Relaxed surfaces of Ca4BaSrRu8Si8 (Amm2)

Miller indices refer to the conventional cell with roughly a = 6.0 Å, b = 6.0 Å, c = 24.6 Å. A slab's termination, or an adsorbate's site, needn't be the most stable one. Unless it was free, the lattice is the bulk crystal's, which may come from another functional.

A (001) slab (1 Ba, 4 Ca, 8 Ru, 8 Si and 1 Sr atoms), relaxed in r2SCAN with the first 6 atoms held:
22
Lattice="5.9953 0 0 0 5.9956 0 0 0 25.2605" pbc="T T F"
Si 0 0 11.578
Si 2.998 2.998 11.572
Ca 2.998 0 12.891
Ca 0 2.998 12.884
Si 0 0 14.151
Si 2.998 2.998 14.155
Ba 0 0 7.851
Sr 2.998 2.998 8.14
Si 2.998 0 9.446
Si 0 2.998 9.447
Ru 1.496 1.496 10.509
Ru 4.499 1.496 10.509
Ru 1.496 4.5 10.509
Ru 4.499 4.5 10.509
Ru 1.499 1.499 15.25
Ru 4.497 1.499 15.25
Ru 1.499 4.497 15.25
Ru 4.497 4.497 15.25
Si 2.998 0 16.31
Si 0 2.998 16.311
Ca 0 0 17.362
Ca 2.998 2.998 17.362

A (111) slab (3 Ba, 12 Ca, 24 Ru, 24 Si and 3 Sr atoms), relaxed in r2SCAN with the first 22 atoms held:
66
Lattice="8.4789 0 0 -2.1198 12.4067 0 0 0 27.5965" pbc="T T F"
Si 2.12 7.564 12.078
Si 6.359 7.561 12.077
Ru 0 8.62 12.262
Ru 4.24 8.62 12.259
Ca 2.12 10.965 12.667
Ca 6.359 10.957 12.666
Ru 2.119 0.878 13.07
Ru 6.361 0.878 13.069
Si 0 1.93 13.252
Si 4.24 1.933 13.252
Ba 0 5.684 13.903
Sr 4.24 5.879 13.937
Ru 2.119 8.258 14.35
Ru 6.361 8.258 14.349
Si 0 9.308 14.531
Si 4.24 9.302 14.53
Si 0 11.844 14.971
Si 4.24 11.848 14.972
Ru 0 0.516 15.157
Ru 4.24 0.515 15.16
Ca 2.12 2.599 15.519
Ca 6.36 2.599 15.519
Si 2.108 8.594 7.865
Si 6.371 8.6 7.863
Ru 4.239 9.33 8.199
Ru 0 9.367 8.191
Ca 2.122 11.78 8.54
Ca 6.359 11.786 8.542
Ru 2.095 1.791 9.068
Ru 6.385 1.787 9.067
Si 4.24 2.693 9.165
Si -0.001 2.834 9.247
Ba 4.24 6.416 9.38
Sr 0.001 6.63 9.562
Ru 2.12 9.008 10.195
Ru 6.359 9.005 10.195
Si -0.001 10.09 10.404
Si 4.241 10.085 10.407
Si 2.112 0.187 10.804
Si 6.367 0.182 10.804
Ru 0 1.278 11.019
Ru 4.24 1.255 11.01
Ca 2.144 3.399 11.386
Ca 6.336 3.398 11.387
Si 2.128 6.797 16.246
Si 6.352 6.799 16.248
Ru 0.001 7.854 16.392
Ru 4.24 7.87 16.409
Ca 2.123 10.207 16.793
Ca 6.357 10.211 16.789
Ru 2.124 0.152 17.219
Ru 6.356 0.156 17.221
Si 0.002 1.182 17.444
Si 4.239 1.205 17.447
Sr 0 5.334 18.332
Ru 2.119 7.593 18.428
Ru 6.361 7.598 18.429
Ba 4.24 5.278 18.527
Si 0.002 8.616 18.631
Si 4.239 8.629 18.658
Si 0.015 11.021 19.062
Si 4.225 11.027 19.067
Ru 2.119 12.105 19.205
Ru 6.361 12.066 19.195
Ca 2.08 1.523 19.832
Ca 6.399 1.52 19.837

A (110) slab (5 Ba, 20 Ca, 40 Ru, 40 Si and 5 Sr atoms), relaxed in r2SCAN:
110
Lattice="8.4789 0 0 0 24.4486 0 0 0 24.2818" pbc="T T F"
Ba 2.119 4.795 7.347
Sr 6.359 4.765 7.625
Ca 2.153 20.4 7.751
Ca 6.325 20.395 7.76
Si 2.12 1.453 7.946
Si 2.119 8.593 7.945
Si 2.131 15.405 7.945
Si 6.347 15.406 7.945
Si 6.358 1.466 7.975
Ru 4.242 2.509 7.989
Ru 8.475 2.508 7.989
Si 6.36 8.492 7.979
Ru 4.255 9.536 8.03
Ru 8.463 9.541 8.03
Ca 2.121 12.012 7.987
Ca 6.357 12.007 7.989
Ru 4.239 14.419 8.026
Ru -0.001 14.451 8.037
Ru 4.24 22.393 8.025
Ru 8.477 22.366 8.026
Si 2.108 23.444 7.967
Si 6.369 23.45 7.973
Ca 0.037 7.458 9.934
Ca 4.203 7.457 9.935
Sr 4.239 16.88 9.942
Ba 0 17.096 9.914
Ru 2.12 2.619 10.019
Ru 6.358 2.642 10.036
Si 0.012 3.71 9.972
Si 4.226 3.714 9.971
Si 4.241 21.214 10.015
Si 8.477 21.184 10.015
Ca 0.004 0.242 10.076
Ca 4.235 0.237 10.08
Ru 2.119 9.619 10.057
Ru 6.359 9.608 10.053
Si 4.242 10.717 10.068
Si 8.475 10.723 10.069
Si 0 13.32 10.073
Si 4.239 13.312 10.073
Ru 2.121 14.405 10.065
Ru 6.358 14.405 10.066
Ru 2.114 22.275 10.051
Ru 6.364 22.281 10.054
Si 2.119 1.563 12.141
Si 6.359 1.562 12.141
Ru 0 2.664 12.141
Ru 4.238 2.664 12.141
Sr 2.119 4.965 12.141
Ba 6.359 5.132 12.141
Si 2.119 8.462 12.141
Si 6.359 8.556 12.141
Ru 0.007 9.56 12.14
Ru 4.231 9.56 12.142
Ca 2.119 12.011 12.141
Ca 6.359 12.011 12.141
Ru -0.001 14.464 12.141
Ru 4.24 14.464 12.141
Si 2.119 15.536 12.141
Si 6.359 15.534 12.141
Ca 2.119 20.097 12.141
Ca 6.359 20.097 12.141
Ru 0 22.259 12.137
Ru 4.239 22.259 12.145
Si 2.119 23.381 12.141
Si 6.359 23.388 12.141
Ca 0.004 0.237 14.202
Ca 4.235 0.242 14.206
Ru 6.36 2.642 14.246
Ru 2.12 9.619 14.225
Ru 6.358 9.608 14.229
Si 4.242 10.723 14.213
Si 8.475 10.717 14.214
Si 0 13.312 14.209
Si 4.239 13.32 14.209
Ru 2.118 14.405 14.217
Ru 6.36 14.405 14.216
Ru 2.124 22.275 14.231
Ru 6.354 22.281 14.228
Ru 2.119 2.619 14.262
Si 0.013 3.714 14.311
Si 4.227 3.71 14.31
Ca 0.036 7.457 14.347
Ca 4.202 7.458 14.348
Sr 0 16.88 14.34
Si 4.241 21.184 14.267
Si 8.477 21.214 14.267
Ba 4.238 17.096 14.367
Ru 4.239 14.451 16.245
Si 2.119 1.453 16.336
Si 6.36 1.466 16.307
Ru 4.243 2.508 16.292
Ru 8.475 2.509 16.293
Si 6.358 8.492 16.303
Si 2.12 8.593 16.337
Ru 4.255 9.541 16.252
Ru 8.463 9.536 16.252
Ca 2.117 12.012 16.294
Ca 6.361 12.007 16.293
Ru -0.001 14.419 16.255
Si 2.108 15.405 16.337
Si 6.37 15.406 16.337
Ru 4.241 22.366 16.256
Ru 8.477 22.393 16.257
Si 2.13 23.444 16.315
Si 6.348 23.45 16.309
Ca 2.086 20.4 16.531
Ca 6.392 20.395 16.522
Sr 6.359 4.765 16.657
Ba 2.12 4.795 16.935

A (115) slab (4 Ba, 16 Ca, 32 Ru, 32 Si and 4 Sr atoms), relaxed in r2SCAN with the first 36 atoms held:
88
Lattice="8.4789 0 0 -2.1201 16.1791 0 0 0 29.9159" pbc="T T F"
Si 2.12 4.884 12.405
Si 6.36 4.886 12.407
Si 0 1.865 12.592
Si 4.24 1.862 12.59
Ru 2.12 2.69 13.306
Ru 6.359 2.688 13.308
Ru -0.001 12.513 13.409
Ru 4.241 12.514 13.408
Ca 0 15.7 13.366
Ca 4.24 15.694 13.361
Si 2.12 13.315 14.103
Si 6.359 13.319 14.107
Si 0 10.313 14.306
Si 4.24 10.315 14.308
Ca 0 4.286 14.692
Ca 4.24 4.286 14.692
Ru -0.001 1.3 14.908
Ru 4.241 1.3 14.908
Ba 2.12 7.763 14.901
Sr 6.36 7.912 15.03
Ru 2.119 11.124 15.011
Ru 6.36 11.126 15.009
Si 2.12 2.109 15.61
Si 6.36 2.107 15.608
Si 2.12 15.267 15.796
Si 6.359 15.263 15.793
Ru 0 16.09 16.511
Ru 4.24 16.091 16.509
Ru 0.002 9.737 16.611
Ru 4.239 9.736 16.612
Ca 0 12.917 16.564
Ca 4.24 12.923 16.569
Si 2.12 10.542 17.31
Si 6.36 10.538 17.306
Si 0 7.538 17.511
Si 4.24 7.536 17.509
Si -0.013 15.986 7.964
Si 4.253 15.972 7.959
Ba 2.118 13.407 8.409
Ru 4.242 0.328 8.615
Ru -0.001 0.387 8.629
Sr 6.361 13.593 8.634
Si -0.001 4.568 9.443
Si 4.241 4.586 9.443
Ca 2.125 2.275 10.104
Ca 6.355 2.272 10.105
Ru 2.118 5.363 10.108
Ru 6.362 5.37 10.115
Ru 0.001 15.283 10.217
Ru 4.239 15.281 10.216
Si 2.121 16.107 10.922
Si 6.358 16.114 10.925
Si 0.007 13.1 11.108
Si 4.233 13.101 11.108
Ca 0.015 6.982 11.406
Ca 4.224 6.982 11.403
Ru 0.001 4.066 11.713
Ru 4.239 4.065 11.709
Ba 6.361 10.568 11.671
Sr 2.119 10.715 11.836
Ru 2.12 13.906 11.805
Ru 6.36 13.897 11.803
Ca 0.027 1.512 17.899
Ca 4.213 1.512 17.901
Ru 2.119 14.722 18.108
Ru 6.36 14.722 18.107
Ru 2.12 8.361 18.193
Ru 6.359 8.365 18.203
Sr 2.12 5.228 18.519
Ba 6.359 5.084 18.611
Si 0.001 15.537 18.801
Si 4.239 15.55 18.8
Si 2.121 12.501 18.987
Si 6.358 12.503 18.988
Ru 0 13.36 19.684
Ru 4.24 13.366 19.685
Ru -0.004 7.139 19.829
Ru 4.244 7.138 19.827
Ca 0.004 10.197 19.818
Ca 4.236 10.199 19.82
Si 2.121 7.911 20.46
Si 6.359 7.935 20.476
Ca 2.12 14.958 21.096
Ca 6.359 14.958 21.094
Ru 6.358 12.148 21.31
Ru 2.122 12.16 21.314
Si -0.002 12.737 21.944
Si 4.242 12.746 21.945

A (113) slab (3 Ba, 12 Ca, 24 Ru, 24 Si and 3 Sr atoms), relaxed in r2SCAN with the first 22 atoms held:
66
Lattice="8.4789 0 0 2.1195 13.7794 0 0 0 26.4967" pbc="T T F"
Si 2.12 2.895 11.661
Si 6.36 2.897 11.662
Si 4.24 8.059 11.958
Si 8.479 8.055 11.956
Ru 4.239 3.848 12.158
Ru 8.48 3.849 12.156
Ru 2.12 9.026 12.462
Ru 6.36 9.027 12.46
Ba 4.24 0.553 12.832
Sr 8.479 0.728 12.923
Ca 2.12 5.952 13.252
Ca 6.36 5.959 13.255
Ca 4.24 10.902 13.437
Ca 8.479 10.902 13.437
Ru 2.121 2.87 14.037
Ru 6.358 2.87 14.038
Ru 4.238 8.048 14.342
Ru 8.481 8.048 14.342
Si 4.24 3.816 14.529
Si 8.479 3.811 14.527
Si 2.12 8.996 14.835
Si 6.36 8.998 14.836
Si 2.137 5.089 7.941
Si 6.343 5.1 7.942
Si 4.24 10.074 8.323
Si 8.479 10.083 8.32
Ru 8.481 5.697 8.467
Ru 4.239 5.76 8.475
Ru 2.121 10.993 8.816
Ru 6.358 10.994 8.808
Ba 8.477 2.658 8.882
Sr 4.241 2.812 9.107
Ca 2.116 7.948 9.461
Ca 6.363 7.95 9.459
Ca 4.238 12.839 9.714
Ca 8.48 12.839 9.712
Ru 2.12 4.833 10.296
Ru 6.36 4.834 10.296
Ru 4.237 10.049 10.641
Ru 8.482 10.046 10.638
Si 4.24 5.798 10.806
Si 8.48 5.788 10.802
Si 2.119 11.042 11.174
Si 6.36 11.008 11.158
Si 2.11 0.892 15.383
Si 6.37 0.892 15.383
Si 4.234 6.073 15.687
Si 8.485 6.075 15.687
Ru 4.24 1.859 15.862
Ru 8.479 1.874 15.879
Ru 2.119 7.065 16.183
Ru 6.36 7.051 16.182
Sr 6.359 12.664 16.854
Ca 2.123 4.005 17.031
Ca 6.357 3.997 17.029
Ba 2.119 12.545 16.999
Ca 4.272 8.88 17.239
Ca 8.447 8.879 17.239
Ru 2.117 1.026 17.73
Ru 6.363 1.026 17.73
Ru 4.23 6.196 18.034
Ru 8.488 6.187 18.033
Si 4.24 1.928 18.173
Si 8.479 1.947 18.192
Si 6.361 6.89 18.523
Si 2.118 6.962 18.523

A (104) slab (3 Ba, 12 Ca, 24 Ru, 24 Si and 3 Sr atoms), relaxed in r2SCAN with the first 25 atoms held:
66
Lattice="5.9956 0 0 2.9978 17.1234 0 0 0 28.8447" pbc="T T F"
Ba 5.996 0.97 12.18
Si 5.996 9.631 12.277
Ca 2.998 14.021 12.385
Si 2.998 5.691 12.611
Ru 1.499 3.883 12.94
Ru 4.497 3.883 12.94
Si 2.998 2.067 13.256
Ca 5.996 6.633 13.535
Si 2.998 11.175 13.792
Ru 4.496 9.364 14.113
Ru 7.495 9.364 14.113
Si 2.998 7.535 14.42
Ca 5.996 11.922 14.525
Sr 5.996 16.135 14.458
Si 5.996 3.595 14.755
Ru 1.499 1.786 15.078
Ru 4.497 1.786 15.078
Si 2.998 17.094 15.398
Ca 2.998 4.528 15.67
Si 5.996 9.078 15.934
Ru 1.5 7.263 16.255
Ru 4.496 7.263 16.255
Ba 2.998 13.895 16.46
Si 5.996 5.433 16.557
Ca 2.998 9.823 16.665
Ba 5.996 5.828 7.512
Si 2.998 9.792 8.506
Ru 1.471 8.079 8.766
Ru 4.524 8.079 8.766
Si 2.998 6.334 9.005
Ca 5.996 10.757 9.168
Si 2.998 15.16 9.598
Ru 4.572 13.479 9.929
Ru 7.419 13.48 9.929
Si 2.998 11.705 10.134
Ca 5.996 15.952 10.051
Sr 2.998 3.287 10.178
Si 5.996 7.822 10.56
Ru 1.495 5.973 10.795
Ru 4.5 5.973 10.795
Si 5.996 4.204 11.129
Ca 2.998 8.677 11.394
Si 5.996 13.343 11.817
Ru 4.498 11.457 11.986
Ru 7.493 11.457 11.986
Si 2.998 1.48 16.877
Ru 4.497 16.802 17.21
Ru 7.494 16.802 17.21
Si 5.996 14.929 17.404
Ca 5.996 2.465 17.784
Si 2.998 6.962 18.059
Ru 1.495 5.184 18.397
Ru 4.5 5.184 18.397
Si 2.998 3.312 18.615
Ca 5.996 7.705 18.791
Sr 5.996 12.083 19.022
Si 2.998 16.553 19.051
Ru 4.619 14.828 19.318
Ru 7.372 14.829 19.318
Si 2.998 13.208 19.638
Ca 2.998 0.43 20.024
Si 5.996 4.837 20.217
Ru 1.547 3.105 20.429
Ru 4.449 3.105 20.429
Si 5.996 1.393 20.637
Ca 2.998 5.541 21.01

A (015) slab (3 Ba, 12 Ca, 24 Ru, 24 Si and 3 Sr atoms), relaxed in r2SCAN with the first 30 atoms held:
66
Lattice="5.9953 0 0 0 19.3417 0 0 0 28.6625" pbc="T T F"
Si 2.998 18.739 12.375
Ru 1.498 1.237 12.493
Ru 4.498 1.237 12.493
Si 0 7.039 12.492
Si 2.998 3.087 12.595
Ru 1.497 8.874 12.613
Ru 4.498 8.874 12.613
Si 0 10.715 12.727
Ca 0 18.079 13.184
Ba 0 14.01 13.431
Ca 2.998 6.209 13.51
Si 0 1.722 14.268
Ru 1.498 3.558 14.386
Ru 4.498 3.558 14.386
Si 2.998 9.366 14.382
Si 0 5.412 14.486
Ru 1.497 11.198 14.508
Ru 4.498 11.198 14.508
Si 2.998 13.036 14.624
Ca 2.998 1.061 15.078
Ca 0 8.537 15.398
Sr 2.998 16.208 15.479
Si 2.998 4.044 16.164
Ru 1.498 5.883 16.282
Ru 4.498 5.883 16.282
Si 0 11.685 16.281
Si 2.998 7.733 16.384
Ru 1.497 13.52 16.402
Ru 4.498 13.52 16.402
Si 0 15.361 16.517
Sr 2.998 6.607 7.795
Si 0 2.55 8.86
Ru 1.541 4.268 8.914
Ru 4.454 4.268 8.914
Si 0 6.016 8.947
Ca 2.998 1.644 9.61
Ba 0 9.36 9.631
Si 0 16.648 10.522
Ru 1.546 18.374 10.589
Ru 4.449 18.374 10.589
Si 0 0.821 10.669
Si 2.998 4.704 10.678
Ru 1.498 6.576 10.707
Ru 4.497 6.576 10.707
Si 2.998 8.39 10.832
Ca 2.998 15.925 10.989
Ca 0 3.935 11.612
Sr 2.998 11.555 11.743
Ca 0 3.395 16.945
Ca 2.998 10.808 17.279
Ba 0 18.52 17.755
Si 0 6.356 18.056
Ru 1.503 8.167 18.186
Ru 4.493 8.167 18.186
Si 0 10.048 18.206
Si 2.998 13.916 18.214
Ru 1.398 15.661 18.361
Ru 4.597 15.661 18.361
Si 2.998 17.308 18.469
Ca 2.998 5.686 18.854
Ca 0 13.042 19.301
Si 2.998 8.69 19.961
Ru 1.453 10.438 19.99
Ru 4.542 10.438 19.99
Si 2.998 12.16 20.025
Ca 0 8.086 20.82

A (013) slab (3 Ba, 12 Ca, 24 Ru, 24 Si and 3 Sr atoms), relaxed in r2SCAN with the first 22 atoms held:
66
Lattice="5.9953 0 0 0 15.1761 0 0 0 29.401" pbc="T T F"
Si 0 9.935 12.729
Si 0 4.344 13.122
Sr 2.998 14.515 13.082
Ru 1.497 11.682 13.305
Ru 4.498 11.682 13.305
Ca 2.998 8.877 13.508
Ca 2.998 3.501 13.742
Ru 1.498 6.092 13.695
Ru 4.498 6.092 13.695
Si 0 13.436 13.876
Si 0 7.862 14.254
Si 2.998 11.716 15.141
Ba 0 1.274 15.379
Si 2.998 6.118 15.538
Ru 1.497 13.459 15.72
Ru 4.498 13.459 15.72
Ca 0 10.66 15.918
Ru 1.498 7.869 16.111
Ru 4.498 7.869 16.111
Ca 0 5.277 16.156
Si 2.998 0.034 16.292
Si 2.998 9.636 16.672
Si 0 6.444 8.117
Sr 2.998 10.678 8.057
Si 0 0.933 8.462
Ca 2.998 5.376 8.62
Ru 1.55 8.096 8.582
Ru 4.445 8.096 8.582
Ca 2.998 0.113 8.722
Ru 1.568 2.561 9.007
Ru 4.428 2.561 9.007
Si 0 9.764 9.052
Si 0 4.301 9.429
Si 2.998 8.1 10.406
Ba 0 12.892 10.442
Si 2.998 2.451 10.888
Ru 1.498 9.912 10.886
Ru 4.497 9.912 10.886
Ca 0 7.129 11.112
Ru 1.501 4.304 11.299
Ru 4.495 4.304 11.299
Ca 0 1.72 11.383
Si 2.998 11.64 11.456
Si 2.998 6.066 11.862
Si 0 13.517 17.544
Sr 2.998 2.914 17.895
Si 0 7.878 17.968
Ru 1.492 0.094 18.114
Ru 4.504 0.094 18.114
Ca 2.998 12.42 18.303
Ru 1.499 9.625 18.522
Ru 4.496 9.625 18.522
Si 0 1.937 18.572
Ca 2.998 7.042 18.626
Si 0 11.456 19
Si 2.998 0.077 19.966
Si 2.998 9.748 20.357
Ru 1.385 1.759 20.465
Ru 4.61 1.759 20.465
Ba 0 4.672 20.652
Ru 1.466 11.436 20.814
Ru 4.529 11.436 20.814
Ca 0 14.13 20.809
Si 2.998 3.316 21.019
Ca 0 9.014 21.11
Si 2.998 13.106 21.293
